Relaxed surfaces of ReHgCl6 (P-31c)

Miller indices refer to the conventional cell with roughly a = 6.5 Å, c = 11.7 Å. A slab's termination, or an adsorbate's site, needn't be the most stable one. Unless it was free, the lattice is the bulk crystal's, which may come from another functional.

A (0001) slab (24 Cl, 4 Hg and 4 Re atoms), relaxed in r2SCAN+rVV10:
32
Lattice="6.5034 0 0 0 11.2192 0 0 0 23.0717" pbc="T T F"
Cl 4.561 0.006 7.242
Cl 1.309 5.615 7.242
Cl 0.938 1.645 7.253
Cl 4.163 3.94 7.251
Cl 4.19 7.254 7.253
Cl 0.911 9.55 7.251
Re 3.221 5.602 8.627
Re 6.472 11.212 8.627
Hg 3.221 1.852 8.65
Hg 6.473 7.461 8.65
Cl 5.528 1.668 9.996
Cl 2.247 3.949 9.997
Cl 5.14 5.582 10.006
Cl 2.276 7.277 9.996
Cl 5.498 9.559 9.997
Cl 1.889 11.192 10.006
Cl 4.543 0.027 13.065
Cl 0.933 1.661 13.074
Cl 4.156 3.942 13.076
Cl 1.291 5.637 13.065
Cl 4.185 7.27 13.074
Cl 0.904 9.552 13.076
Re 6.463 0.008 14.445
Hg 6.462 3.758 14.421
Re 3.211 5.617 14.445
Hg 3.211 9.367 14.421
Cl 5.521 1.669 15.821
Cl 2.242 3.965 15.819
Cl 5.123 5.604 15.829
Cl 2.269 7.279 15.821
Cl 5.494 9.575 15.819
Cl 1.871 11.213 15.829

A (11-26) slab (96 Cl, 16 Hg and 16 Re atoms), relaxed in r2SCAN+rVV10:
128
Lattice="11.2192 0 0 0 22.6629 0 0 0 29.5002" pbc="T T F"
Cl 9.88 6.582 7.116
Cl 6.949 17.913 7.116
Cl 2.001 6.538 7.591
Cl 3.609 17.869 7.591
Cl 0.21 9.13 8.611
Cl 5.4 20.461 8.611
Cl 4.195 10.168 8.718
Cl 1.415 21.499 8.718
Cl 7.523 10.025 8.767
Cl 9.306 21.356 8.767
Re 0.007 6.71 8.931
Re 5.603 18.041 8.931
Cl 11.202 4.466 9.294
Cl 5.627 15.798 9.294
Hg 3.286 7.892 9.351
Hg 2.323 19.223 9.351
Cl 5.701 7.67 10.329
Cl 11.127 19.002 10.329
Cl 9.426 7.081 10.412
Hg 9.677 9.732 10.444
Re 5.886 10.051 10.425
Cl 7.403 18.412 10.412
Hg 7.152 21.063 10.444
Re 10.943 21.382 10.425
Cl 7.034 1.1 10.478
Cl 10.906 1.061 10.47
Cl 5.923 12.392 10.47
Cl 9.795 12.431 10.478
Cl 3.727 1.203 10.574
Cl 1.883 12.534 10.574
Cl 1.499 7.044 10.871
Cl 4.11 18.376 10.871
Cl 5.476 3.628 11.964
Cl 0.134 14.96 11.964
Cl 7.503 9.913 12.096
Cl 4.17 10.028 12.062
Cl 9.326 21.244 12.096
Cl 1.44 21.359 12.062
Re 5.44 1.278 12.198
Re 0.17 12.61 12.198
Hg 1.68 1.369 12.278
Hg 3.93 12.701 12.278
Cl 9.466 3.937 12.357
Cl 0.205 10.254 12.41
Cl 7.363 15.269 12.357
Cl 5.404 21.586 12.41
Cl 1.565 4.018 12.491
Cl 4.044 15.349 12.491
Cl 7.048 6.743 13.705
Cl 9.78 18.075 13.705
Cl 7.151 1.389 13.812
Cl 3.721 6.882 13.821
Cl 9.678 12.721 13.812
Cl 1.888 18.213 13.821
Cl 3.83 1.423 13.913
Hg 7.304 4.066 13.903
Cl 10.969 6.444 13.874
Cl 1.78 12.755 13.913
Hg 9.525 15.398 13.903
Cl 5.859 17.776 13.874
Re 11.056 4.088 14.083
Re 5.772 15.42 14.083
Cl 11.131 1.731 14.26
Cl 5.698 13.062 14.26
Cl 5.522 9.3 15.249
Cl 0.088 20.631 15.249
Re 5.45 6.94 15.426
Re 0.16 18.272 15.426
Cl 5.358 4.584 15.634
Hg 1.7 6.957 15.607
Cl 9.453 9.604 15.589
Cl 0.251 15.916 15.634
Hg 3.909 18.289 15.607
Cl 7.375 20.935 15.589
Cl 9.331 4.151 15.689
Cl 1.554 9.632 15.702
Cl 7.498 15.483 15.689
Cl 4.056 20.964 15.702
Cl 1.443 4.282 15.8
Cl 4.167 15.613 15.8
Cl 7.18 7.013 17.013
Cl 9.649 18.345 17.013
Cl 5.797 0.764 17.103
Cl 11.032 12.096 17.103
Cl 3.863 7.091 17.155
Hg 7.3 9.671 17.212
Cl 1.747 18.423 17.155
Hg 9.529 21.002 17.212
Re 11.057 9.743 17.312
Re 5.772 21.075 17.312
Cl 9.784 1.012 17.433
Cl 1.897 1.095 17.428
Cl 7.045 12.344 17.433
Cl 3.713 12.427 17.428
Cl 11.085 7.39 17.539
Cl 5.744 18.721 17.539
Cl 7.1 3.957 18.629
Cl 9.729 15.288 18.629
Cl 9.337 9.822 18.927
Cl 7.492 21.153 18.927
Cl 1.427 9.905 19.038
Cl 4.182 21.237 19.038
Re 0.258 0.979 19.089
Hg 4.053 1.275 19.087
Cl 3.816 3.943 19.097
Cl 5.333 9.975 19.06
Re 5.352 12.311 19.089
Hg 1.557 12.607 19.087
Cl 1.794 15.275 19.097
Cl 0.277 21.307 19.06
Cl 0.134 3.383 19.151
Cl 5.476 14.714 19.151
Hg 9.008 3.323 20.136
Hg 7.82 14.654 20.136
Cl 5.614 6.546 20.206
Cl 11.214 17.877 20.206
Re 5.621 4.3 20.567
Re 11.207 15.632 20.567
Cl 9.776 0.926 20.765
Cl 1.888 1.006 20.755
Cl 3.722 12.337 20.755
Cl 7.052 12.258 20.765
Cl 5.806 1.886 20.895
Cl 11.023 13.217 20.895
Cl 7.618 4.473 21.917
Cl 9.211 15.805 21.917
Cl 4.285 4.445 22.391
Cl 1.324 15.776 22.391

A (10-13) slab (96 Cl, 16 Hg and 16 Re atoms), relaxed in r2SCAN+rVV10:
128
Lattice="12.9678 0 0 -3.1655 20.5016 0 0 0 29.8006" pbc="T T F"
Cl -1.926 13.61 7.339
Cl 4.558 13.61 7.338
Cl 1.681 12.121 8.063
Cl 8.165 12.121 8.063
Cl 4.794 1.164 9.004
Cl 11.277 1.163 9.004
Cl 4.532 10.831 9.136
Cl 11.016 10.831 9.136
Re 3.509 13.022 9.256
Re 9.993 13.022 9.256
Cl 2.456 15.03 9.491
Cl 8.94 15.03 9.491
Cl -1.306 20.108 9.451
Cl 5.177 20.108 9.452
Hg 0.38 1.709 10.26
Hg 6.863 1.71 10.261
Hg 0.269 11.456 10.261
Hg 6.753 11.456 10.261
Cl 1.116 8.794 10.419
Cl 7.599 8.794 10.419
Cl -1.137 13.746 10.564
Cl 5.347 13.746 10.564
Cl 1.408 18.754 10.711
Cl 7.891 18.754 10.71
Re 3.579 0.318 10.9
Re 10.062 0.318 10.9
Cl 2.548 2.537 11.032
Cl 9.032 2.537 11.032
Cl 4.739 7.358 11.327
Cl 11.223 7.358 11.327
Cl 2.465 12.243 11.327
Cl 8.948 12.243 11.327
Cl -2.14 16.775 12.035
Cl 4.344 16.775 12.035
Cl 5.302 1.101 12.294
Cl 11.786 1.101 12.294
Cl 1.162 6.076 12.314
Cl 7.646 6.076 12.314
Re 0.132 8.234 12.455
Re 6.616 8.234 12.455
Cl -0.866 10.323 12.623
Cl 5.618 10.323 12.623
Cl -0.825 20.178 12.766
Cl 5.659 20.178 12.766
Cl 1.485 15.337 12.9
Cl 7.969 15.337 12.9
Hg 0.112 17.587 12.979
Hg 6.596 17.587 12.979
Hg 3.373 6.79 13.6
Hg 9.857 6.79 13.6
Cl 2.004 9.049 13.648
Cl 8.488 9.049 13.648
Cl 4.238 4.167 13.679
Cl 10.722 4.167 13.679
Cl -2.157 14.047 13.961
Cl 4.327 14.047 13.961
Re 3.338 16.147 14.103
Re 9.822 16.147 14.103
Cl 2.319 18.304 14.214
Cl 8.803 18.304 14.214
Cl 1.336 2.734 14.531
Cl 7.82 2.734 14.531
Cl -0.837 7.593 14.553
Cl 5.647 7.593 14.553
Cl 0.891 12.145 15.247
Cl 7.375 12.145 15.247
Cl -1.282 17.003 15.27
Cl 5.202 17.003 15.269
Cl 4.218 1.433 15.587
Cl 10.702 1.433 15.587
Re 3.2 3.591 15.697
Re 9.684 3.591 15.697
Cl 2.211 5.69 15.839
Cl 8.695 5.69 15.839
Cl 2.299 15.57 16.121
Cl 8.783 15.57 16.121
Cl 4.534 10.688 16.153
Cl 11.018 10.688 16.153
Hg 3.165 12.947 16.2
Hg 9.649 12.947 16.2
Hg -0.058 2.15 16.821
Hg 6.426 2.15 16.821
Cl 5.053 4.4 16.901
Cl 11.537 4.4 16.901
Cl -2.287 20.061 17.034
Cl 4.197 20.061 17.034
Cl 0.92 9.415 17.177
Cl 7.404 9.414 17.177
Re -0.078 11.503 17.346
Re 6.406 11.503 17.346
Cl -1.108 13.661 17.486
Cl 5.376 13.661 17.486
Cl 1.235 18.636 17.506
Cl 7.72 18.637 17.507
Cl 2.194 2.962 17.765
Cl 8.678 2.962 17.765
Cl 4.073 7.495 18.474
Cl 10.557 7.495 18.474
Cl 1.799 12.379 18.473
Cl 8.283 12.379 18.473
Cl -2.494 17.2 18.768
Cl 3.99 17.2 18.768
Re 2.959 19.419 18.9
Re 9.443 19.419 18.9
Cl 5.13 0.983 19.09
Cl 11.615 0.984 19.09
Cl 1.191 5.991 19.236
Cl 7.675 5.991 19.236
Cl -1.062 10.943 19.382
Cl 5.422 10.943 19.382
Hg -0.215 8.281 19.54
Hg 6.269 8.281 19.54
Hg -0.326 18.027 19.54
Hg 6.158 18.028 19.541
Cl 4.082 4.708 20.309
Cl 10.566 4.708 20.309
Cl -1.805 20.131 20.349
Cl 4.678 20.131 20.349
Re 3.029 6.716 20.544
Re 9.513 6.716 20.544
Cl 2.006 8.907 20.665
Cl 8.49 8.907 20.665
Cl 1.744 18.573 20.797
Cl 8.229 18.574 20.797
Cl 4.857 7.616 21.738
Cl 11.341 7.616 21.738
Cl 1.979 6.127 22.462
Cl 8.463 6.127 22.462

A (10-13) slab (96 Cl, 16 Hg and 16 Re atoms), relaxed in r2SCAN+rVV10:
128
Lattice="12.9678 0 0 -3.1655 20.5016 0 0 0 29.8006" pbc="T T F"
Cl -1.958 13.494 7.29
Cl 4.526 13.494 7.29
Cl 1.646 12.039 8.053
Cl 8.13 12.039 8.053
Cl 4.783 1.277 9.056
Cl 11.266 1.277 9.056
Cl 4.494 10.754 9.139
Cl 10.978 10.754 9.139
Re 3.485 12.948 9.224
Re 9.969 12.948 9.224
Cl 2.446 14.962 9.432
Cl 8.93 14.962 9.432
Cl -1.331 20.222 9.46
Cl 5.152 20.222 9.46
Hg 0.367 1.816 10.332
Hg 6.85 1.817 10.333
Hg 0.245 11.387 10.259
Hg 6.729 11.387 10.259
Cl 1.099 8.741 10.43
Cl 7.583 8.741 10.43
Cl -1.151 13.688 10.509
Cl 5.332 13.688 10.509
Cl 1.382 18.816 10.675
Cl 7.865 18.816 10.675
Re 3.565 0.383 10.92
Re 10.048 0.383 10.919
Cl 2.551 2.602 11.115
Cl 9.035 2.602 11.115
Cl 2.449 12.209 11.306
Cl 8.933 12.209 11.307
Cl 4.726 7.316 11.37
Cl 11.21 7.316 11.37
Cl -2.136 16.769 11.97
Cl 4.348 16.769 11.97
Cl 5.29 1.112 12.337
Cl 11.773 1.112 12.336
Cl 1.15 6.043 12.36
Cl 7.634 6.043 12.36
Re 0.124 8.2 12.48
Re 6.608 8.2 12.48
Cl -0.871 10.296 12.626
Cl 5.613 10.296 12.626
Cl 1.47 15.364 12.826
Cl 7.954 15.364 12.826
Cl -0.845 20.192 12.771
Cl 5.638 20.193 12.771
Hg 0.107 17.624 12.929
Hg 6.59 17.625 12.929
Hg 3.365 6.768 13.654
Hg 9.849 6.768 13.654
Cl 2.004 9.03 13.652
Cl 8.488 9.03 13.652
Cl 4.254 4.166 13.752
Cl 10.737 4.166 13.752
Cl 4.308 14.039 13.895
Cl 10.792 14.039 13.895
Re 3.332 16.15 14.034
Re 9.816 16.15 14.034
Cl 2.334 18.311 14.16
Cl 8.818 18.311 14.16
Cl 1.336 2.753 14.595
Cl 7.82 2.753 14.594
Cl -0.836 7.592 14.588
Cl 5.648 7.592 14.588
Cl 0.889 12.146 15.212
Cl 7.373 12.146 15.212
Cl -1.283 16.985 15.206
Cl 5.201 16.985 15.206
Cl 4.204 1.426 15.641
Cl 10.688 1.426 15.641
Re 3.206 3.588 15.766
Re 9.69 3.588 15.766
Cl 2.23 5.699 15.906
Cl 8.714 5.699 15.906
Cl 2.284 15.571 16.048
Cl 8.768 15.571 16.049
Cl 4.533 10.708 16.148
Cl 11.017 10.708 16.148
Hg 3.173 12.969 16.147
Hg 9.657 12.969 16.147
Hg -0.053 2.113 16.871
Hg 6.431 2.113 16.871
Cl 5.067 4.374 16.974
Cl 11.551 4.373 16.974
Cl -2.266 20.046 17.03
Cl 4.218 20.046 17.03
Cl 0.925 9.441 17.175
Cl 7.408 9.441 17.175
Re -0.07 11.537 17.321
Re 6.414 11.537 17.321
Cl -1.096 13.694 17.441
Cl 5.388 13.694 17.441
Cl 1.248 18.625 17.464
Cl 7.732 18.625 17.464
Cl 2.19 2.968 17.831
Cl 8.674 2.968 17.831
Cl 1.812 12.421 18.43
Cl 8.295 12.421 18.43
Cl 4.089 7.528 18.494
Cl 10.573 7.528 18.494
Cl -2.497 17.135 18.686
Cl 3.987 17.135 18.686
Re 2.973 19.354 18.881
Re 9.458 19.354 18.881
Cl 5.155 0.921 19.125
Cl 11.64 0.921 19.125
Cl 1.205 6.049 19.292
Cl 7.689 6.049 19.292
Cl -1.045 10.997 19.37
Cl 5.439 10.997 19.37
Hg -0.191 8.35 19.541
Hg 6.293 8.35 19.541
Hg -0.313 17.92 19.467
Hg 6.171 17.921 19.468
Cl -1.78 20.017 20.341
Cl 4.703 20.017 20.341
Cl 4.091 4.775 20.368
Cl 10.575 4.775 20.368
Re 3.052 6.789 20.577
Re 9.536 6.789 20.577
Cl 2.043 8.983 20.662
Cl 8.527 8.983 20.662
Cl 1.755 18.46 20.744
Cl 8.239 18.46 20.744
Cl 4.891 7.699 21.748
Cl 11.375 7.699 21.748
Cl 2.012 6.243 22.51
Cl 8.496 6.243 22.51

A (2-1-14) slab (72 Cl, 12 Hg and 12 Re atoms), relaxed in r2SCAN+rVV10:
96
Lattice="11.2192 0 0 0 17.449 0 0 0 29.9302" pbc="T T F"
Cl 0.529 6.305 6.969
Cl 10.695 15.058 6.98
Cl 10.118 3.934 8.687
Cl 1.11 12.687 8.693
Cl 2.174 4.295 9.056
Cl 9.052 13.034 9.055
Re 0.399 5.852 9.181
Re 10.82 14.595 9.19
Cl 9.634 7.164 9.46
Cl 1.581 15.916 9.478
Cl 5.91 4.151 9.591
Cl 5.312 12.903 9.595
Cl 1.778 7.548 9.782
Cl 9.434 16.284 9.794
Hg 8.414 4.927 10.148
Hg 2.814 13.692 10.155
Cl 4.093 1.801 11.209
Cl 7.126 10.54 11.198
Cl 0.15 1.337 11.448
Cl 7.387 1.8 11.372
Cl 11.068 10.063 11.437
Cl 3.833 10.541 11.361
Hg 1.894 3.369 11.517
Hg 9.328 12.101 11.515
Cl 0.087 5.252 11.553
Cl 11.131 13.988 11.56
Re 5.684 3.39 11.822
Re 5.537 12.126 11.821
Cl 4.023 4.966 12.244
Cl 7.2 13.698 12.253
Cl 7.386 4.994 12.421
Cl 3.837 13.728 12.432
Cl 9.434 7.947 13.409
Cl 1.555 8.008 13.424
Cl 1.785 16.674 13.425
Cl 9.664 16.736 13.441
Re 11.075 9.611 13.746
Re 0.145 0.889 13.758
Hg 7.615 0.917 13.931
Cl 5.476 7.73 13.851
Hg 3.607 9.636 13.91
Cl 5.741 16.462 13.865
Cl 1.811 2.516 14.091
Cl 9.727 2.556 14.107
Cl 5.625 2.725 14.081
Cl 9.409 11.237 14.084
Cl 1.493 11.276 14.097
Cl 5.594 11.447 14.076
Cl 11.203 5.437 15.849
Cl 3.798 5.646 15.839
Cl 7.102 5.606 15.824
Cl 4.116 14.335 15.833
Cl 7.42 14.374 15.846
Cl 0.015 14.164 15.854
Hg 9.214 7.245 15.999
Hg 2.003 15.975 16.02
Cl 0.133 0.432 16.079
Cl 11.088 9.149 16.066
Re 5.465 7.273 16.172
Re 5.753 16 16.184
Cl 4.054 0.154 16.507
Cl 7.395 0.215 16.522
Cl 3.824 8.937 16.506
Cl 7.165 8.875 16.49
Cl 9.443 3.168 17.509
Cl 1.772 11.883 17.498
Cl 1.587 3.196 17.686
Cl 9.628 11.914 17.677
Re 11.145 4.772 18.108
Re 0.073 13.485 18.109
Cl 5.523 2.91 18.377
Hg 3.716 4.793 18.413
Cl 5.698 11.623 18.37
Hg 7.501 13.51 18.415
Cl 5.46 6.825 18.482
Cl 5.761 15.548 18.494
Cl 9.442 6.362 18.558
Cl 1.777 15.071 18.569
Cl 1.517 6.361 18.721
Cl 9.703 15.072 18.732
Hg 8.414 3.235 19.782
Hg 2.796 11.92 19.775
Cl 3.831 0.614 20.148
Cl 7.395 9.327 20.136
Cl 10.919 4.011 20.34
Cl 0.298 12.708 20.335
Cl 7.195 0.998 20.47
Cl 4.029 9.695 20.453
Re 5.21 2.31 20.75
Re 6.009 11.016 20.741
Cl 3.436 3.867 20.874
Cl 7.777 12.577 20.875
Cl 6.71 4.228 21.243
Cl 4.499 12.924 21.237
Cl 5.081 1.857 22.961
Cl 6.134 10.553 22.95
